Relaxed structures: Fd-3m C(110) on F-43m ZnSe(110)

8 cells of C(110) on 3 of ZnSe(110), with [001] along [1-1-2]; the film is strained by −2.9% and −2.9% in the plane and +0.4% along its normal. The learned potential PET-MAD placed the film on the substrate, for up to three pairs of terminations. DFT then relaxed up to 6 Å on each side of the interface, with the rest of the substrate held and the rest of the film rigid, and the same atoms of each slab alone.

The interface (C176H16Se30Zn30), relaxed in r2SCAN+rVV10:
252
Lattice="3.9914 5.6447 0 -7.9828 5.6447 0 0 0 48" pbc="T T F"
Se -3.995 4.356 7.351
Se -0.003 4.356 7.351
Se -3.995 10.001 7.351
Zn -2 3.236 7.984
Zn 1.991 3.236 7.984
Zn -2 8.88 7.984
Zn -3.991 5.633 9.42
Zn 0.001 5.633 9.42
Zn -3.991 11.277 9.42
Se -5.988 7.052 9.521
Se -1.996 7.052 9.521
Se 1.995 7.052 9.521
Zn -1.994 2.833 11.52
Zn 1.997 2.833 11.52
Se -3.991 4.252 11.476
Se 0 4.252 11.476
Zn -1.994 8.478 11.52
Se -3.991 9.897 11.476
Zn 0 0 13.489
Se -1.996 1.411 13.489
Zn -3.991 5.645 13.489
Zn 0 5.645 13.489
Se -5.987 7.056 13.489
Se -1.996 7.056 13.489
Zn -1.996 2.822 15.485
Zn 1.996 2.822 15.485
Se -3.991 4.234 15.485
Se 0 4.234 15.485
Zn -1.996 8.467 15.485
Se -3.991 9.878 15.485
Zn 0 0 17.481
Se -1.996 1.411 17.481
Zn -3.991 5.645 17.481
Zn 0 5.645 17.481
Se -5.987 7.056 17.481
Se -1.996 7.056 17.481
Zn -1.996 2.822 19.477
Zn 1.996 2.822 19.477
Se -3.991 4.234 19.477
Se 0 4.234 19.477
Zn -1.996 8.467 19.477
Se -3.991 9.878 19.477
Se -1.94 1.412 21.43
Zn -7.926 5.69 21.395
Zn -4.038 5.681 21.461
Zn 0.039 5.683 21.452
Se -2.011 7.029 21.49
Se -5.99 7.128 21.54
Zn -1.901 2.889 23.332
Se -4.092 9.901 23.329
Se -3.966 4.07 23.351
Zn -2.108 8.575 23.376
Se 0.066 4.405 23.523
Zn 1.955 2.821 23.746
Se -5.505 6.496 25.081
Zn -7.718 5.706 25.157
Se -1.078 2.025 25.491
Zn -3.721 4.17 25.726
Zn 0.147 5.534 25.673
Se -2.432 7.503 25.677
C -5.289 7.051 27.015
C 2.07 6.848 27.105
C 0.588 6.928 27.085
C 0.075 8.317 27.077
C -5.865 8.403 27.12
C -3.934 11.079 27.149
C 0.683 2.838 27.221
C 0.109 4.141 27.183
C -3.367 5.492 27.199
C -3.817 6.889 27.187
C -1.411 8.351 27.185
C -1.33 4.181 27.282
C -1.924 5.427 27.298
C 2.638 5.514 27.288
C -1.938 9.709 27.273
C -3.32 9.804 27.278
C -5.851 6.244 28.332
C -7.347 6.252 28.347
C -1.387 1.971 28.382
C 0.115 1.996 28.352
C -3.411 3.374 28.384
C -1.918 3.354 28.376
C -5.355 4.841 28.392
C -3.883 4.798 28.429
C 0.623 4.834 28.441
C 2.105 4.806 28.449
C -1.354 6.242 28.412
C 0.133 6.243 28.403
C -3.371 7.62 28.425
C -1.879 7.626 28.436
C -3.896 9.005 28.4
C -5.375 9.051 28.411
C 0.608 2.696 29.673
C -1.392 4.091 29.677
C 0.107 4.11 29.676
C -3.377 5.499 29.684
C -1.877 5.505 29.682
C 2.623 5.516 29.697
C -5.372 6.932 29.651
C -3.874 6.914 29.68
C 0.617 6.932 29.675
C 2.118 6.923 29.67
C -5.876 8.34 29.671
C -1.386 8.346 29.683
C 0.112 8.34 29.673
C -3.372 9.75 29.671
C -1.883 9.763 29.679
C -3.859 11.17 29.657
C -1.383 1.985 30.939
C 0.116 1.988 30.939
C -3.378 3.397 30.939
C -1.879 3.399 30.939
C -5.374 4.808 30.939
C -3.875 4.81 30.939
C 0.613 4.808 30.939
C 2.112 4.81 30.939
C -7.37 6.219 30.939
C -5.871 6.222 30.939
C -1.383 6.219 30.939
C 0.116 6.222 30.939
C -3.378 7.63 30.939
C -1.879 7.633 30.939
C -5.374 9.041 30.939
C -3.875 9.044 30.939
C 0.613 2.691 32.203
C -1.383 4.102 32.203
C 0.116 4.105 32.203
C -3.378 5.513 32.203
C -1.879 5.516 32.203
C 2.609 5.513 32.203
C -5.374 6.924 32.203
C -3.875 6.927 32.203
C 0.613 6.924 32.203
C 2.112 6.927 32.203
C -5.871 8.338 32.203
C -1.383 8.336 32.203
C 0.116 8.338 32.203
C -3.378 9.747 32.203
C -1.879 9.75 32.203
C -3.875 11.161 32.203
C -1.383 1.985 33.467
C 0.116 1.988 33.467
C -3.378 3.397 33.467
C -1.879 3.399 33.467
C -5.374 4.808 33.467
C -3.875 4.81 33.467
C 0.613 4.808 33.467
C 2.112 4.81 33.467
C -7.37 6.219 33.467
C -5.871 6.222 33.467
C -1.383 6.219 33.467
C 0.116 6.222 33.467
C -3.378 7.63 33.467
C -1.879 7.633 33.467
C -5.374 9.041 33.467
C -3.875 9.044 33.467
C 0.613 2.691 34.73
C -1.383 4.102 34.73
C 0.116 4.105 34.73
C -3.378 5.513 34.73
C -1.879 5.516 34.73
C 2.609 5.513 34.73
C -5.374 6.924 34.73
C -3.875 6.927 34.73
C 0.613 6.924 34.73
C 2.112 6.927 34.73
C -5.871 8.338 34.73
C -1.383 8.336 34.73
C 0.116 8.338 34.73
C -3.378 9.747 34.73
C -1.879 9.75 34.73
C -3.875 11.161 34.73
C -1.383 1.985 35.994
C 0.116 1.988 35.994
C -3.378 3.397 35.994
C -1.879 3.399 35.994
C -5.374 4.808 35.994
C -3.875 4.81 35.994
C 0.613 4.808 35.994
C 2.112 4.81 35.994
C -7.37 6.219 35.994
C -5.871 6.222 35.994
C -1.383 6.219 35.994
C 0.116 6.222 35.994
C -3.378 7.63 35.994
C -1.879 7.633 35.994
C -5.374 9.041 35.994
C -3.875 9.044 35.994
C 0.613 2.691 37.254
C -1.383 4.102 37.254
C 0.116 4.105 37.254
C -3.378 5.513 37.254
C -1.879 5.516 37.254
C 2.609 5.513 37.254
C -5.374 6.924 37.254
C -3.875 6.928 37.254
C 0.613 6.924 37.254
C 2.112 6.928 37.254
C -5.871 8.339 37.254
C -1.383 8.335 37.254
C 0.117 8.339 37.254
C -3.378 9.746 37.254
C -1.879 9.75 37.254
C -3.875 11.161 37.254
C -1.381 1.986 38.514
C 0.116 1.988 38.514
C -3.377 3.398 38.514
C -1.88 3.399 38.514
C -5.373 4.809 38.514
C -3.875 4.81 38.514
C 0.614 4.809 38.514
C 2.112 4.81 38.514
C -7.369 6.22 38.514
C -5.871 6.221 38.514
C -1.381 6.22 38.514
C 0.116 6.221 38.514
C -3.377 7.631 38.514
C -1.88 7.632 38.514
C -5.373 9.042 38.514
C -3.875 9.044 38.514
C 0.621 2.701 39.757
C -1.375 4.112 39.757
C 0.111 4.097 39.757
C -3.371 5.523 39.757
C -1.885 5.508 39.757
C 2.616 5.523 39.757
C -5.367 6.935 39.757
C -3.881 6.919 39.757
C 0.621 6.935 39.757
C 2.107 6.919 39.757
C -5.876 8.331 39.757
C -1.375 8.346 39.757
C 0.111 8.331 39.757
C -1.885 9.742 39.757
C -3.371 9.757 39.757
C -3.881 11.153 39.757
H -1.532 1.773 40.658
H 0.27 2.205 40.66
H -3.528 3.184 40.658
H -1.726 3.616 40.66
H -5.523 4.595 40.658
H 0.464 4.595 40.658
H -3.721 5.027 40.66
H 2.266 5.027 40.66
H -7.519 6.006 40.658
H -1.532 6.006 40.658
H -5.717 6.439 40.66
H 0.27 6.439 40.66
H -3.528 7.417 40.658
H -1.726 7.85 40.66
H -5.523 8.829 40.658
H -3.721 9.261 40.66
